Relaxed structures: I41/amd Sn(101) on Pm-3m TmMg(110)

4 cells of Sn(101) on 4 of TmMg(110), with [1-3-1] along [1-12]; the film is strained by +4.1% and −2.3% in the plane and −0.5% along its normal. The learned potential PET-MAD placed the film on the substrate, for up to three pairs of terminations. DFT then relaxed up to 6 Å on each side of the interface, with the rest of the substrate held and the rest of the film rigid, and the same atoms of each slab alone.

The interface (Mg20Sn40Tm20), relaxed in r2SCAN+rVV10:
80
Lattice="7.4722 5.2836 0 -7.4722 5.2836 0 0 0 38.4" pbc="T T F"
Mg -1.87 2.632 6.883
Mg 1.867 2.632 6.883
Mg -1.869 7.916 6.883
Mg 1.867 7.916 6.883
Tm -3.737 5.273 7.034
Tm -0.001 5.273 7.034
Tm 3.735 5.273 7.034
Tm -0.001 10.557 7.034
Tm -0.005 2.64 9.577
Tm 3.731 2.64 9.577
Tm -0.005 7.924 9.577
Tm 3.731 7.924 9.577
Mg -5.604 5.284 9.659
Mg -1.868 5.284 9.659
Mg 1.868 5.284 9.659
Mg 5.604 5.284 9.659
Tm 0 0 12.314
Mg -1.868 2.642 12.314
Mg 1.868 2.642 12.314
Tm -3.736 5.284 12.314
Tm 0 5.284 12.314
Tm 3.736 5.284 12.314
Mg -1.868 7.925 12.314
Mg 1.868 7.925 12.314
Tm -0.001 2.591 14.795
Tm -3.761 2.669 14.923
Mg -5.594 5.312 14.906
Mg 5.584 5.314 14.932
Tm -3.702 7.942 14.871
Tm -0.012 7.985 14.977
Mg -1.727 5.28 15.067
Mg 1.737 5.269 15.082
Mg 1.819 2.745 17.349
Mg -1.659 2.721 17.411
Tm 0.025 0.03 17.486
Tm -3.695 5.241 17.481
Tm 3.702 5.517 17.534
Mg -2 8.007 17.621
Mg 1.811 8.011 17.657
Tm -0.051 5.39 18.382
Sn -3.18 3.074 19.842
Sn 3.182 3.551 19.791
Sn -5.534 5.129 19.865
Sn 5.639 5.495 19.872
Sn 0.366 2.528 20.051
Sn -0.233 8.273 20.108
Sn -2.583 6.142 20.226
Sn 2.174 6.408 20.357
Sn -0.242 5.022 21.834
Sn -3.694 7.695 22.494
Sn 5.477 6.168 22.626
Sn 1.835 9.187 22.555
Sn 0.923 1.475 22.878
Sn -2.674 3.753 22.985
Sn 2.639 5.22 23.068
Sn -0.76 7.779 23.152
Sn 0.408 3.401 25.138
Sn 6.012 4.722 25.138
Sn -3.329 6.043 25.138
Sn 2.276 7.364 25.138
Sn -2.278 2.265 25.964
Sn 3.326 3.586 25.964
Sn -6.014 4.907 25.964
Sn -0.41 6.228 25.964
Sn 0.898 1.884 27.944
Sn -2.839 4.526 27.944
Sn 2.766 5.847 27.944
Sn -0.97 8.489 27.944
Sn 0.086 4.727 28.752
Sn 5.69 6.048 28.752
Sn -3.65 7.368 28.752
Sn 1.954 8.689 28.752
Sn -2.43 3.107 30.653
Sn 3.174 4.428 30.653
Sn -6.166 5.749 30.653
Sn -0.562 7.07 30.653
Sn 0.506 3.218 31.372
Sn 6.111 4.539 31.372
Sn -3.23 5.86 31.372
Sn 2.375 7.181 31.372

The strained slab of I41/amd Sn(101) alone (Sn40), relaxed in r2SCAN+rVV10:
40
Lattice="7.4722 5.2836 0 -7.4722 5.2836 0 0 0 25.6" pbc="T T F"
Sn -2.305 2.413 7.071
Sn -0.46 6.414 7.117
Sn 3.293 3.822 7.24
Sn -6.043 5.142 7.201
Sn 0.622 2.585 7.772
Sn -3.077 5.123 7.796
Sn 2.482 6.549 7.79
Sn -1.206 9.145 7.772
Sn 0.018 4.841 9.699
Sn 5.617 6.139 9.676
Sn -3.711 7.405 9.7
Sn 1.891 8.788 9.727
Sn 1.043 1.108 10.446
Sn 2.937 5.04 10.444
Sn -2.669 3.735 10.476
Sn -0.817 7.725 10.454
Sn 0.474 3.338 12.438
Sn 6.078 4.659 12.438
Sn -3.262 5.979 12.438
Sn 2.342 7.3 12.438
Sn -2.212 2.201 13.264
Sn 3.393 3.522 13.264
Sn -5.948 4.843 13.264
Sn -0.343 6.164 13.264
Sn 0.964 1.821 15.244
Sn -2.772 4.463 15.244
Sn 2.832 5.784 15.244
Sn -0.904 8.425 15.244
Sn 0.152 4.663 16.052
Sn 5.757 5.984 16.052
Sn -3.584 7.305 16.052
Sn 2.02 8.626 16.052
Sn -2.364 3.044 17.953
Sn 3.241 4.365 17.953
Sn -6.1 5.686 17.953
Sn -0.496 7.007 17.953
Sn 0.573 3.155 18.672
Sn 6.177 4.476 18.672
Sn -3.163 5.797 18.672
Sn 2.441 7.118 18.672
